Relaxed point defects in Pd4Pt3In (C2/m)

Each is one defect in a periodic cell, named by the atoms that it adds and removes. Nearby atoms may have rearranged, and its site needn't be the most stable one. Unless it was free, the lattice is the bulk crystal's, which may come from another functional.

One interstitial H atom (HIn4Pd16Pt12), relaxed in r2SCAN with the lattice free:
33
Lattice="-3.6891 0 7.1141 -1.4086 0 -14.2416 1.4086 -8 14.2416" pbc="T T T"
Pd -2.423 -0.046 -7.982
Pd -3.326 -2.044 -6.21
Pt -1.587 -4.033 -5.344
Pt -1.587 -0.054 -5.344
Pd -4.25 -0.047 -4.451
In -2.525 -2.044 -3.534
Pd -0.798 -4.037 -2.62
Pd -0.798 -0.05 -2.62
Pt -3.477 -0.051 -1.735
Pd -1.718 -2.044 -0.866
Pt -4.375 -2.044 0.019
Pd -2.628 -4.012 0.904
Pd -2.628 -0.075 0.904
H -2.431 -6.044 1.069
Pt -0.846 -6.044 1.781
Pt -0.868 -2.044 1.777
Pd -3.55 -2.044 2.678
In -1.819 -4.039 3.59
In -1.819 -0.048 3.59
Pd -0.092 -6.044 4.504
Pd -0.095 -2.044 4.495
Pt -2.758 -6.044 5.405
Pt -2.763 -2.044 5.391
Pd -1.015 -4.041 6.259
Pt -3.65 -4.033 7.136
Pt -3.65 -0.054 7.136
Pd -1.91 -6.044 8.035
Pd -2.841 -4.04 9.791
In -1.127 -6.044 10.702
Pt -2.068 -4.036 12.506
Pd -0.303 -6.044 13.344
Pt -2.971 -6.044 14.258
Pd -2.163 -6.044 16.952
